Relaxed point defects in BiNbO4 (P-1)

Each is one defect in a periodic cell, named by the atoms that it adds and removes. Nearby atoms may have rearranged, and its site needn't be the most stable one. Unless it was free, the lattice is the bulk crystal's, which may come from another functional.

One interstitial Cu atom (Bi12CuNb12O48, charge +1), loosely relaxed in r2SCAN:
73
Lattice="5.5371 -7.927 0.0906 5.5103 -1.987 -7.718 11.0714 7.1003 0.1116" pbc="T T T"
O 9.98 -7.341 -7.236
O 15.521 0.063 -7.178
O 9.95 0.345 -7.234
Bi 6.696 -0.534 -6.731
O 14.163 -3.474 -6.569
O 8.575 -3.24 -6.625
Bi 17.774 -1.098 -6.639
Bi 12.284 -0.809 -6.627
O 14.109 4.118 -6.575
O 5.849 -2.534 -6.366
Nb 12.566 -4.441 -6.314
Nb 6.98 -4.234 -6.307
O 11.42 -2.818 -6.25
O 16.945 -3.083 -6.165
Nb 12.504 3.144 -6.226
O 7.781 -6.032 -5.948
O 13.349 1.361 -5.865
O 13.353 -6.231 -5.813
O 10.704 -5.325 -5.564
O 16.235 2.169 -5.382
O 10.708 2.43 -5.431
Nb 9.449 -6.777 -5.172
Nb 9.521 1 -5.163
O 19.333 -1.403 -5.07
O 13.802 -1.09 -5.067
O 8.229 -0.796 -5.141
Nb 15.075 0.711 -5.108
O 10.856 -0.485 -4.857
O 5.311 -0.259 -4.907
O 16.41 -0.764 -4.784
Bi 9.606 -2.46 -4.707
Bi 15.18 4.825 -4.673
Bi 15.222 -2.759 -4.637
O 7.495 -3.803 -4.253
O 13.028 3.565 -4.179
O 13.026 -4.022 -4.118
Cu 11.395 -5.324 -3.844
O 9.058 -6.495 -3.34
O 14.687 0.919 -3.279
O 9.148 1.197 -3.33
Bi 7.029 -0.148 -2.859
Bi 6.995 -7.755 -2.824
Bi 12.544 -0.325 -2.78
O 5.784 -2.13 -2.731
O 11.295 5.24 -2.676
O 11.33 -2.354 -2.645
O 8.428 -1.81 -2.473
O 2.84 -1.517 -2.492
Nb 7.124 -3.611 -2.419
O 13.918 -2.023 -2.267
Nb 12.637 3.779 -2.346
Nb 12.746 -3.735 -2.225
O 5.939 -5.034 -2.13
O 11.487 2.312 -2.077
O 11.478 -5.25 -1.97
O 8.836 -4.278 -1.675
O 14.365 3.134 -1.591
O 8.876 3.423 -1.632
O 5.222 0.206 -1.342
Nb 9.676 1.607 -1.26
Nb 9.645 -6.055 -1.2
O 16.322 -0.345 -1.168
O 10.796 -0.076 -1.206
Nb 15.212 1.353 -1.21
O 8.07 0.622 -0.954
O 8.043 -7.037 -0.903
Bi 9.938 -2.08 -0.871
Bi 4.366 -1.794 -0.939
O 13.595 0.379 -0.886
Bi 9.976 5.599 -0.8
O 6.734 -2.911 -0.374
O 12.186 4.429 -0.285
O 12.178 -3.222 -0.233

One interstitial Cu atom (Bi12CuNb12O48, charge +3), loosely relaxed in r2SCAN:
73
Lattice="5.5371 -7.927 0.0906 5.5103 -1.987 -7.718 11.0714 7.1003 0.1116" pbc="T T T"
Cu 13.815 -6.211 -7.604
O 9.675 0.577 -7.349
O 10.04 -7.273 -7.245
O 15.523 0.172 -7.184
O 8.457 -3.106 -6.685
Bi 6.685 -0.683 -6.719
Bi 12.328 -0.711 -6.738
Bi 17.783 -1.062 -6.613
O 14.052 4.191 -6.587
O 14.111 -3.456 -6.48
O 11.396 -2.705 -6.378
O 5.75 -2.563 -6.356
Nb 6.914 -4.253 -6.334
O 16.896 -3.033 -6.176
Nb 12.458 3.202 -6.238
O 7.842 -5.967 -5.955
Nb 12.458 -4.243 -6.016
O 13.339 1.43 -5.898
O 13.352 -6.198 -5.85
O 10.645 -5.136 -5.475
O 10.702 2.465 -5.376
Nb 9.579 -6.664 -5.278
O 16.256 2.177 -5.341
O 13.782 -1.031 -5.159
O 8.181 -0.747 -5.066
Nb 15.041 0.757 -5.111
Nb 9.574 1.002 -5.099
O 19.32 -1.322 -5.037
O 10.839 -0.439 -4.947
O 5.341 -0.183 -4.943
O 16.373 -0.725 -4.781
Bi 9.511 -2.454 -4.71
Bi 15.084 4.892 -4.682
Bi 15.197 -2.702 -4.61
O 7.518 -3.743 -4.269
O 13.02 3.634 -4.191
O 12.924 -4.007 -4.129
O 9.199 -6.428 -3.364
O 14.641 0.958 -3.28
O 9.071 1.233 -3.316
Bi 7.075 -0.061 -2.878
Bi 17.999 -0.639 -2.774
Bi 12.574 -0.302 -2.787
O 16.825 -2.614 -2.598
O 11.248 -2.325 -2.637
O 5.75 -2.072 -2.639
Nb 7.015 -3.514 -2.484
O 8.407 -1.763 -2.517
O 2.808 -1.481 -2.422
Nb 12.617 3.831 -2.357
O 13.876 -2.013 -2.34
O 5.883 -4.974 -2.21
Nb 12.547 -3.772 -2.208
O 11.406 2.41 -2.131
O 11.477 -5.297 -2.02
O 8.77 -4.239 -1.642
O 14.321 3.161 -1.571
O 8.748 3.456 -1.632
Nb 9.667 -6.194 -1.472
O 16.3 -0.305 -1.206
O 10.835 0.051 -1.23
O 5.189 0.194 -1.208
Nb 15.202 1.389 -1.23
Nb 9.674 1.741 -1.249
O 8.011 -6.978 -1.014
Bi 9.899 -1.829 -0.866
O 13.606 0.401 -0.885
O 8.13 0.598 -0.902
Bi 9.876 5.651 -0.856
Bi 4.263 -1.805 -0.843
O 12.136 4.415 -0.287
O 12.089 -3.17 -0.246
O 6.911 -3.085 -0.237

One interstitial Cu atom (Bi12CuNb12O48, charge -1), loosely relaxed in r2SCAN:
73
Lattice="5.5371 -7.927 0.0906 5.5103 -1.987 -7.718 11.0714 7.1003 0.1116" pbc="T T T"
O 9.944 -7.319 -7.239
O 15.458 0.073 -7.184
O 9.961 0.217 -7.24
Cu 9.071 -1.523 -7.098
Bi 12.06 -8.354 -6.677
Bi 17.741 -1.077 -6.67
Bi 12.209 -0.76 -6.684
O 14.12 -3.433 -6.554
O 8.566 -3.224 -6.591
O 14.09 4.195 -6.568
O 5.814 -2.464 -6.364
Nb 12.467 -4.409 -6.167
Nb 6.904 -4.154 -6.212
O 16.884 -3.047 -6.243
O 11.39 -2.746 -6.245
Nb 12.478 3.207 -6.198
O 7.753 -5.965 -5.961
O 13.328 -6.243 -5.885
O 13.308 1.406 -5.876
O 10.684 -5.217 -5.538
O 16.18 2.196 -5.453
O 10.658 2.434 -5.545
Nb 9.475 -6.649 -5.321
Nb 15.04 0.71 -5.2
Nb 9.481 1.005 -5.239
O 19.23 -1.337 -5.011
O 13.704 -1.052 -5.026
O 8.144 -0.775 -5.047
O 5.251 -0.192 -4.912
O 16.342 -0.754 -4.802
O 10.82 -0.472 -4.794
Bi 15.097 -2.725 -4.617
Bi 15.068 4.919 -4.633
Bi 9.614 -2.417 -4.467
O 12.965 -4.036 -4.152
O 7.401 -3.785 -4.198
O 12.933 3.622 -4.168
O 9.169 -6.362 -3.393
O 9.152 1.258 -3.363
O 14.714 0.97 -3.289
Bi 7.02 -0.085 -2.924
Bi 18.063 -0.651 -2.784
Bi 12.542 -0.354 -2.831
O 11.306 -2.313 -2.652
O 5.782 -2.071 -2.742
O 16.833 -2.595 -2.575
O 2.881 -1.485 -2.557
O 13.952 -2.015 -2.381
O 8.446 -1.743 -2.448
Nb 12.658 -3.781 -2.256
Nb 7.105 -3.546 -2.3
Nb 12.591 3.846 -2.266
O 11.477 -5.242 -2.024
O 5.917 -4.976 -2.039
O 11.445 2.383 -2.023
O 8.835 -4.2 -1.593
O 14.332 3.166 -1.571
O 8.817 3.447 -1.636
Nb 9.678 -6.017 -1.503
O 5.195 0.211 -1.38
Nb 15.163 1.332 -1.331
Nb 9.626 1.622 -1.322
O 10.747 -0.042 -1.208
O 16.297 -0.316 -1.148
O 7.994 -6.962 -1.016
Bi 4.419 -1.858 -0.972
O 8.001 0.663 -0.97
O 13.544 0.369 -0.885
Bi 9.925 5.628 -0.806
Bi 9.925 -2.017 -0.726
O 12.178 -3.147 -0.255
O 6.66 -2.851 -0.336
O 12.15 4.514 -0.28

One interstitial Cu atom (Bi12CuNb12O48, charge +2, atomic moments summing to 0.9 μB), loosely relaxed in r2SCAN:
73
Lattice="5.5371 -7.927 0.0906 5.5103 -1.987 -7.718 11.0714 7.1003 0.1116" pbc="T T T"
O 10.061 -7.307 -7.275
O 15.535 0.062 -7.168
O 9.935 0.319 -7.195
Bi 17.722 -1.129 -6.69
Bi 6.745 -0.556 -6.727
O 8.564 -3.216 -6.634
Bi 12.286 -0.834 -6.62
O 14.09 4.108 -6.584
O 14.131 -3.51 -6.462
O 5.827 -2.559 -6.416
Nb 12.532 -4.487 -6.312
Nb 6.985 -4.227 -6.309
O 11.414 -2.821 -6.257
Nb 12.502 3.134 -6.186
O 16.916 -3.092 -6.144
O 7.777 -6.05 -5.974
O 13.357 1.363 -5.863
O 13.348 -6.268 -5.814
O 10.708 -5.304 -5.578
O 16.242 2.162 -5.378
O 10.705 2.423 -5.408
Nb 9.448 -6.848 -5.34
O 19.358 -1.408 -5.105
O 13.801 -1.092 -5.051
O 8.241 -0.807 -5.112
Nb 15.08 0.707 -5.123
Nb 9.519 0.998 -5.144
O 5.348 -0.294 -4.974
O 16.403 -0.791 -4.783
O 10.867 -0.486 -4.831
Bi 9.622 -2.455 -4.712
Bi 15.206 4.81 -4.683
Bi 15.236 -2.756 -4.615
O 7.498 -3.805 -4.267
O 13.026 3.565 -4.179
O 12.746 -4.193 -4.026
Cu 11.093 -5.266 -3.745
O 9.432 -6.342 -3.457
O 14.697 0.928 -3.283
O 9.154 1.197 -3.305
Bi 7.029 -0.149 -2.857
Bi 18.037 -0.67 -2.75
Bi 12.524 -0.318 -2.783
O 5.789 -2.123 -2.74
O 16.86 -2.64 -2.591
O 11.306 -2.311 -2.595
O 8.419 -1.799 -2.471
O 2.852 -1.513 -2.513
Nb 7.135 -3.604 -2.427
O 13.906 -2.032 -2.278
Nb 12.648 3.788 -2.337
O 5.95 -5.029 -2.16
Nb 12.74 -3.688 -2.137
O 11.481 2.337 -2.082
O 11.482 -5.242 -1.914
O 8.85 -4.265 -1.672
O 14.366 3.127 -1.596
O 8.874 3.441 -1.603
O 5.237 0.214 -1.318
Nb 15.224 1.356 -1.272
Nb 9.67 1.618 -1.262
Nb 9.663 -6.042 -1.166
O 16.352 -0.344 -1.227
O 10.83 -0.044 -1.156
O 8.061 -7.02 -1.01
Bi 4.371 -1.772 -0.95
O 13.639 0.372 -0.877
O 8.091 0.601 -0.938
Bi 9.907 -2.044 -0.849
Bi 10.007 5.619 -0.771
O 6.734 -2.918 -0.378
O 12.183 4.434 -0.295
O 12.124 -3.235 -0.211
